Relaxed structures from a DFT study of GeH2 adsorbed on bare Cu(111)

They can include metastable forms and reference structures, such as a clean host or a free molecule. Learned potentials proposed many of the starting structures, and made any amorphous part.

A slab (Cu64GeH2), relaxed in r2SCAN+rVV10 with the first 32 atoms held:
67
Lattice="10.07 0 0 -5.035 8.7209 0 0 0 23" pbc="T T F"
Cu 0 1.454 5
Cu 2.518 1.454 5
Cu 5.035 1.454 5
Cu 7.553 1.454 5
Cu -1.259 3.634 5
Cu 1.259 3.634 5
Cu 3.776 3.634 5
Cu 6.294 3.634 5
Cu -2.518 5.814 5
Cu 0 5.814 5
Cu 2.518 5.814 5
Cu 5.035 5.814 5
Cu -3.776 7.994 5
Cu -1.259 7.994 5
Cu 1.259 7.994 5
Cu 3.776 7.994 5
Cu 1.259 0.727 7.056
Cu 3.776 0.727 7.056
Cu 6.294 0.727 7.056
Cu 8.811 0.727 7.056
Cu 0 2.907 7.056
Cu 2.518 2.907 7.056
Cu 5.035 2.907 7.056
Cu 7.553 2.907 7.056
Cu -1.259 5.087 7.056
Cu 1.259 5.087 7.056
Cu 3.776 5.087 7.056
Cu 6.294 5.087 7.056
Cu -2.518 7.267 7.056
Cu 0 7.267 7.056
Cu 2.518 7.267 7.056
Cu 5.035 7.267 7.056
Cu 2.481 0.011 9.091
Cu 5.013 0.009 9.103
Cu 7.514 0.013 9.105
Cu 10.035 0.02 9.096
Cu 1.222 2.199 9.089
Cu 3.744 2.198 9.09
Cu 6.266 2.199 9.094
Cu 8.777 2.221 9.116
Cu -0.022 4.383 9.11
Cu 2.48 4.391 9.102
Cu 5.01 4.386 9.093
Cu 7.514 4.373 9.097
Cu -1.28 6.562 9.108
Cu 1.208 6.551 9.096
Cu 3.734 6.56 9.109
Cu 6.278 6.551 9.115
Cu 2.423 1.446 11.135
Cu -0.061 1.479 11.131
Cu 5.035 1.451 11.134
Cu 7.516 1.478 11.124
Cu 1.234 3.626 11.145
Cu 6.228 3.649 11.149
Cu 3.734 3.726 11.128
Cu 4.992 5.855 11.13
Cu -3.835 8.011 11.131
Cu 3.746 8.033 11.136
Cu -1.324 8.051 11.141
Cu -1.311 3.661 11.173
Cu -2.565 5.84 11.17
Cu -0.046 5.842 11.232
Cu 2.46 5.855 11.171
Cu 1.222 8.011 11.176
H -1.329 5.102 12.114
H 1.231 6.581 12.134
Ge 3.724 2.228 12.946

A slab (Cu64GeH2), relaxed in rev-vdW-DF2 with the first 32 atoms held:
67
Lattice="10.204 0 0 -5.102 8.8369 0 0 0 23.3059" pbc="T T F"
Cu 0 1.473 5.066
Cu 2.551 1.473 5.066
Cu 5.102 1.473 5.066
Cu 7.653 1.473 5.066
Cu -1.276 3.682 5.066
Cu 1.276 3.682 5.066
Cu 3.826 3.682 5.066
Cu 6.378 3.682 5.066
Cu -2.551 5.891 5.066
Cu 0 5.891 5.066
Cu 2.551 5.891 5.066
Cu 5.102 5.891 5.066
Cu -3.826 8.1 5.066
Cu -1.276 8.1 5.066
Cu 1.276 8.1 5.066
Cu 3.826 8.1 5.066
Cu 1.276 0.737 7.15
Cu 3.826 0.737 7.15
Cu 6.378 0.737 7.15
Cu 8.928 0.737 7.15
Cu 0 2.946 7.15
Cu 2.551 2.946 7.15
Cu 5.102 2.946 7.15
Cu 7.653 2.946 7.15
Cu -1.276 5.155 7.15
Cu 1.276 5.155 7.15
Cu 3.826 5.155 7.15
Cu 6.378 5.155 7.15
Cu -2.551 7.364 7.15
Cu 0 7.364 7.15
Cu 2.552 7.364 7.15
Cu 5.102 7.364 7.15
Cu 2.515 0.016 9.216
Cu 5.069 0.022 9.208
Cu 7.616 0.026 9.213
Cu 10.164 0.019 9.209
Cu 1.239 2.231 9.216
Cu 3.795 2.231 9.215
Cu 6.339 2.237 9.222
Cu 8.892 2.241 9.221
Cu -0.05 4.432 9.226
Cu 2.515 4.443 9.204
Cu 5.078 4.433 9.223
Cu 1.234 6.646 9.211
Cu 3.793 6.645 9.211
Cu 6.345 6.644 9.204
Cu -1.312 6.654 9.206
Cu 7.617 4.429 9.27
Cu -0.029 1.478 11.265
Cu 2.507 1.495 11.281
Cu 5.037 1.48 11.269
Cu 7.604 1.469 11.261
Cu -1.27 3.674 11.34
Cu 1.253 3.709 11.263
Cu 3.755 3.707 11.262
Cu 6.276 3.677 11.334
Cu -0.038 5.937 11.265
Cu 2.503 5.92 11.271
Cu 5.046 5.936 11.266
Cu -2.595 5.975 11.279
Cu -3.875 8.137 11.269
Cu -1.318 8.142 11.272
Cu 1.226 8.126 11.274
Cu 3.779 8.125 11.274
H -1.369 3.469 12.996
H 6.343 3.515 12.992
Ge -2.593 4.671 13.345

A slab (Cu64GeH2), relaxed in vdW-DF2 with the first 32 atoms held:
67
Lattice="10.6168 0 0 -5.3084 9.1944 0 0 0 24.2489" pbc="T T F"
Cu 0 1.533 5.271
Cu 2.655 1.533 5.271
Cu 5.308 1.533 5.271
Cu 7.963 1.533 5.271
Cu -1.327 3.831 5.271
Cu 1.327 3.831 5.271
Cu 3.981 3.831 5.271
Cu 6.636 3.831 5.271
Cu -2.655 6.13 5.271
Cu 0 6.13 5.271
Cu 2.655 6.13 5.271
Cu 5.308 6.13 5.271
Cu -3.981 8.428 5.271
Cu -1.327 8.428 5.271
Cu 1.327 8.428 5.271
Cu 3.981 8.428 5.271
Cu 1.327 0.766 7.439
Cu 3.981 0.766 7.439
Cu 6.636 0.766 7.439
Cu 9.289 0.766 7.439
Cu 0 3.065 7.439
Cu 2.655 3.065 7.439
Cu 5.308 3.065 7.439
Cu 7.963 3.065 7.439
Cu -1.327 5.363 7.439
Cu 1.327 5.363 7.439
Cu 3.981 5.363 7.439
Cu 6.636 5.363 7.439
Cu -2.655 7.662 7.439
Cu 0 7.662 7.439
Cu 2.655 7.662 7.439
Cu 5.308 7.662 7.439
Cu 2.627 0.011 9.585
Cu 5.285 0.014 9.572
Cu 7.934 0.018 9.57
Cu 10.584 0.013 9.572
Cu 1.3 2.315 9.581
Cu 3.957 2.315 9.58
Cu 6.606 2.333 9.606
Cu 9.259 2.337 9.607
Cu -0.051 4.602 9.607
Cu 2.626 4.617 9.565
Cu 5.302 4.603 9.604
Cu -1.359 6.915 9.578
Cu 1.295 6.908 9.574
Cu 3.954 6.907 9.574
Cu 6.619 6.904 9.576
Cu 7.935 4.605 9.672
Cu -0.007 1.52 11.716
Cu 2.625 1.547 11.744
Cu 5.255 1.523 11.721
Cu 7.928 1.492 11.699
Cu 1.33 3.846 11.717
Cu 3.917 3.845 11.713
Cu 2.623 6.149 11.73
Cu -0.006 6.178 11.708
Cu 5.254 6.179 11.707
Cu 1.295 8.442 11.736
Cu 3.949 8.441 11.735
Cu -4.019 8.465 11.724
Cu -1.351 8.471 11.73
Cu -1.286 3.804 11.834
Cu 6.532 3.806 11.826
Cu -2.681 6.234 11.765
H -1.46 3.772 13.546
H 6.692 3.811 13.532
Ge -2.674 4.941 13.955

A slab (Cu64GeH2), relaxed in RPBE with the first 32 atoms held:
67
Lattice="10.3882 0 0 -5.1941 8.9965 0 0 0 23.7268" pbc="T T F"
Cu 0 1.5 5.158
Cu 2.598 1.5 5.158
Cu 5.194 1.5 5.158
Cu 7.792 1.5 5.158
Cu -1.299 3.749 5.158
Cu 1.299 3.749 5.158
Cu 3.895 3.749 5.158
Cu 6.493 3.749 5.158
Cu -2.598 5.998 5.158
Cu 0 5.998 5.158
Cu 2.598 5.998 5.158
Cu 5.194 5.998 5.158
Cu -3.895 8.247 5.158
Cu -1.299 8.247 5.158
Cu 1.299 8.247 5.158
Cu 3.895 8.247 5.158
Cu 1.299 0.75 7.279
Cu 3.895 0.75 7.279
Cu 6.493 0.75 7.279
Cu 9.089 0.75 7.279
Cu 0 2.999 7.279
Cu 2.598 2.999 7.279
Cu 5.194 2.999 7.279
Cu 7.792 2.999 7.279
Cu -1.299 5.248 7.279
Cu 1.299 5.248 7.279
Cu 3.895 5.248 7.279
Cu 6.493 5.248 7.279
Cu -2.598 7.497 7.279
Cu 0 7.497 7.279
Cu 2.598 7.497 7.279
Cu 5.194 7.497 7.279
Cu 2.562 0.014 9.379
Cu 5.162 0.021 9.37
Cu 7.754 0.026 9.374
Cu 10.349 0.018 9.371
Cu 1.262 2.27 9.378
Cu 3.864 2.27 9.377
Cu 6.455 2.28 9.39
Cu 9.053 2.284 9.389
Cu -0.053 4.51 9.394
Cu 2.561 4.522 9.366
Cu 5.173 4.511 9.392
Cu 7.755 4.508 9.439
Cu -1.336 6.772 9.371
Cu 1.257 6.764 9.374
Cu 3.863 6.763 9.373
Cu 6.463 6.762 9.369
Cu -0.027 1.503 11.457
Cu 2.554 1.521 11.474
Cu 5.13 1.505 11.461
Cu 7.743 1.49 11.454
Cu 6.393 3.744 11.549
Cu 1.278 3.773 11.456
Cu 3.824 3.771 11.454
Cu -0.035 6.044 11.46
Cu 2.55 6.025 11.463
Cu 5.138 6.043 11.461
Cu -2.64 6.08 11.486
Cu -3.944 8.284 11.462
Cu -1.34 8.289 11.465
Cu 1.25 8.27 11.467
Cu 3.849 8.269 11.466
Cu -1.293 3.74 11.555
H -1.415 3.558 13.236
H 6.487 3.598 13.229
Ge -2.638 4.749 13.578

The free adsorbate (GeH2), relaxed in rev-vdW-DF2:
3
GeH2
Ge 0.241 0.676 0.245
H -1.065 -0.225 0.495
H 0.824 -0.451 -0.74

The free adsorbate (GeH2), relaxed in vdW-DF2:
3
GeH2
Ge 0.241 0.675 0.244
H -1.076 -0.223 0.502
H 0.835 -0.452 -0.747

The free adsorbate (GeH2), relaxed in RPBE:
3
GeH2
Ge 0.241 0.675 0.244
H -1.072 -0.224 0.5
H 0.831 -0.451 -0.744

A slab (Cu64GeH2), relaxed in rev-vdW-DF2 with the first 32 atoms held:
67
Lattice="10.204 0 0 -5.102 8.8369 0 0 0 23.3059" pbc="T T F"
Cu 0 1.473 5.066
Cu 2.551 1.473 5.066
Cu 5.102 1.473 5.066
Cu 7.653 1.473 5.066
Cu -1.276 3.682 5.066
Cu 1.276 3.682 5.066
Cu 3.826 3.682 5.066
Cu 6.378 3.682 5.066
Cu -2.551 5.891 5.066
Cu 0 5.891 5.066
Cu 2.551 5.891 5.066
Cu 5.102 5.891 5.066
Cu -3.826 8.1 5.066
Cu -1.276 8.1 5.066
Cu 1.276 8.1 5.066
Cu 3.826 8.1 5.066
Cu 1.276 0.737 7.15
Cu 3.826 0.737 7.15
Cu 6.378 0.737 7.15
Cu 8.928 0.737 7.15
Cu 0 2.946 7.15
Cu 2.551 2.946 7.15
Cu 5.102 2.946 7.15
Cu 7.653 2.946 7.15
Cu -1.276 5.155 7.15
Cu 1.276 5.155 7.15
Cu 3.826 5.155 7.15
Cu 6.378 5.155 7.15
Cu -2.551 7.364 7.15
Cu 0 7.364 7.15
Cu 2.552 7.364 7.15
Cu 5.102 7.364 7.15
Cu 2.514 0.01 9.209
Cu 5.08 0.01 9.223
Cu 7.614 0.011 9.224
Cu 10.169 0.019 9.214
Cu 1.24 2.226 9.206
Cu 3.794 2.228 9.211
Cu 6.348 2.227 9.213
Cu 8.894 2.25 9.234
Cu -0.02 4.441 9.229
Cu 2.515 4.448 9.221
Cu 5.077 4.444 9.21
Cu 7.615 4.431 9.215
Cu -1.295 6.649 9.227
Cu 1.224 6.638 9.213
Cu 3.784 6.647 9.228
Cu 6.363 6.637 9.233
Cu -0.061 1.498 11.28
Cu 2.455 1.462 11.283
Cu 5.1 1.472 11.286
Cu 7.616 1.497 11.274
Cu -1.325 3.706 11.322
Cu 1.254 3.67 11.293
Cu 6.314 3.697 11.292
Cu 3.788 3.775 11.278
Cu -2.599 5.918 11.319
Cu 2.496 5.93 11.32
Cu 5.06 5.932 11.279
Cu -3.884 8.115 11.28
Cu 1.238 8.12 11.324
Cu 3.798 8.139 11.284
Cu -1.341 8.157 11.285
Cu -0.045 5.919 11.383
H -1.345 5.168 12.254
H 1.248 6.67 12.275
Ge 3.759 2.259 13.129

A slab (Cu64GeH2), relaxed in vdW-DF2 with the first 32 atoms held:
67
Lattice="10.6168 0 0 -5.3084 9.1944 0 0 0 24.2489" pbc="T T F"
Cu 0 1.533 5.271
Cu 2.655 1.533 5.271
Cu 5.308 1.533 5.271
Cu 7.963 1.533 5.271
Cu -1.327 3.831 5.271
Cu 1.327 3.831 5.271
Cu 3.981 3.831 5.271
Cu 6.636 3.831 5.271
Cu -2.655 6.13 5.271
Cu 0 6.13 5.271
Cu 2.655 6.13 5.271
Cu 5.308 6.13 5.271
Cu -3.981 8.428 5.271
Cu -1.327 8.428 5.271
Cu 1.327 8.428 5.271
Cu 3.981 8.428 5.271
Cu 1.327 0.766 7.439
Cu 3.981 0.766 7.439
Cu 6.636 0.766 7.439
Cu 9.289 0.766 7.439
Cu 0 3.065 7.439
Cu 2.655 3.065 7.439
Cu 5.308 3.065 7.439
Cu 7.963 3.065 7.439
Cu -1.327 5.363 7.439
Cu 1.327 5.363 7.439
Cu 3.981 5.363 7.439
Cu 6.636 5.363 7.439
Cu -2.655 7.662 7.439
Cu 0 7.662 7.439
Cu 2.655 7.662 7.439
Cu 5.308 7.662 7.439
Cu 2.619 0.01 9.575
Cu 5.297 0.013 9.603
Cu 7.925 0.004 9.597
Cu 10.587 0.015 9.575
Cu 1.301 2.305 9.574
Cu 3.952 2.315 9.592
Cu 6.605 2.309 9.584
Cu 9.26 2.345 9.605
Cu -0.007 4.62 9.608
Cu 2.63 4.626 9.601
Cu 5.285 4.62 9.58
Cu 7.928 4.603 9.582
Cu -3.981 6.897 9.605
Cu -1.334 6.916 9.603
Cu 1.277 6.9 9.576
Cu 3.941 6.913 9.601
Cu -0.059 1.551 11.736
Cu 7.934 1.552 11.728
Cu 1.327 3.795 11.742
Cu 6.583 3.841 11.735
Cu 5.279 6.173 11.737
Cu -4.036 8.43 11.736
Cu -1.395 8.487 11.726
Cu 3.97 8.47 11.739
Cu 2.545 1.493 11.774
Cu 5.318 1.528 11.791
Cu -1.364 3.83 11.795
Cu 3.964 3.946 11.775
Cu -2.704 6.161 11.794
Cu 2.614 6.164 11.789
Cu 1.298 8.456 11.795
Cu -0.032 6.153 11.894
H -1.386 5.365 12.658
H 1.31 6.943 12.698
Ge 3.873 2.359 13.666

A slab (Cu64GeH2), relaxed in RPBE with the first 32 atoms held:
67
Lattice="10.3882 0 0 -5.1941 8.9965 0 0 0 23.7268" pbc="T T F"
Cu 0 1.5 5.158
Cu 2.598 1.5 5.158
Cu 5.194 1.5 5.158
Cu 7.792 1.5 5.158
Cu -1.299 3.749 5.158
Cu 1.299 3.749 5.158
Cu 3.895 3.749 5.158
Cu 6.493 3.749 5.158
Cu -2.598 5.998 5.158
Cu 0 5.998 5.158
Cu 2.598 5.998 5.158
Cu 5.194 5.998 5.158
Cu -3.895 8.247 5.158
Cu -1.299 8.247 5.158
Cu 1.299 8.247 5.158
Cu 3.895 8.247 5.158
Cu 1.299 0.75 7.279
Cu 3.895 0.75 7.279
Cu 6.493 0.75 7.279
Cu 9.089 0.75 7.279
Cu 0 2.999 7.279
Cu 2.598 2.999 7.279
Cu 5.194 2.999 7.279
Cu 7.792 2.999 7.279
Cu -1.299 5.248 7.279
Cu 1.299 5.248 7.279
Cu 3.895 5.248 7.279
Cu 6.493 5.248 7.279
Cu -2.598 7.497 7.279
Cu 0 7.497 7.279
Cu 2.598 7.497 7.279
Cu 5.194 7.497 7.279
Cu 2.56 0.011 9.374
Cu 5.173 0.011 9.389
Cu 7.751 0.011 9.389
Cu 10.353 0.019 9.377
Cu 1.264 2.265 9.372
Cu 3.863 2.268 9.374
Cu 6.462 2.265 9.378
Cu 9.054 2.292 9.4
Cu -0.018 4.52 9.394
Cu 2.562 4.528 9.388
Cu 5.168 4.524 9.376
Cu 7.751 4.508 9.378
Cu -1.317 6.771 9.392
Cu 1.245 6.756 9.373
Cu 3.852 6.766 9.394
Cu 6.481 6.755 9.399
Cu -0.061 1.524 11.474
Cu 2.501 1.487 11.49
Cu 5.191 1.498 11.495
Cu 7.755 1.523 11.469
Cu 1.282 3.732 11.493
Cu -1.347 3.777 11.521
Cu 3.857 3.844 11.484
Cu 6.426 3.761 11.492
Cu -2.638 6.021 11.519
Cu 2.536 6.039 11.52
Cu 5.153 6.039 11.473
Cu -3.953 8.26 11.473
Cu -1.366 8.307 11.484
Cu 1.261 8.26 11.523
Cu 3.868 8.287 11.48
Cu -0.044 6.025 11.588
H -1.363 5.261 12.445
H 1.268 6.789 12.465
Ge 3.827 2.302 13.347
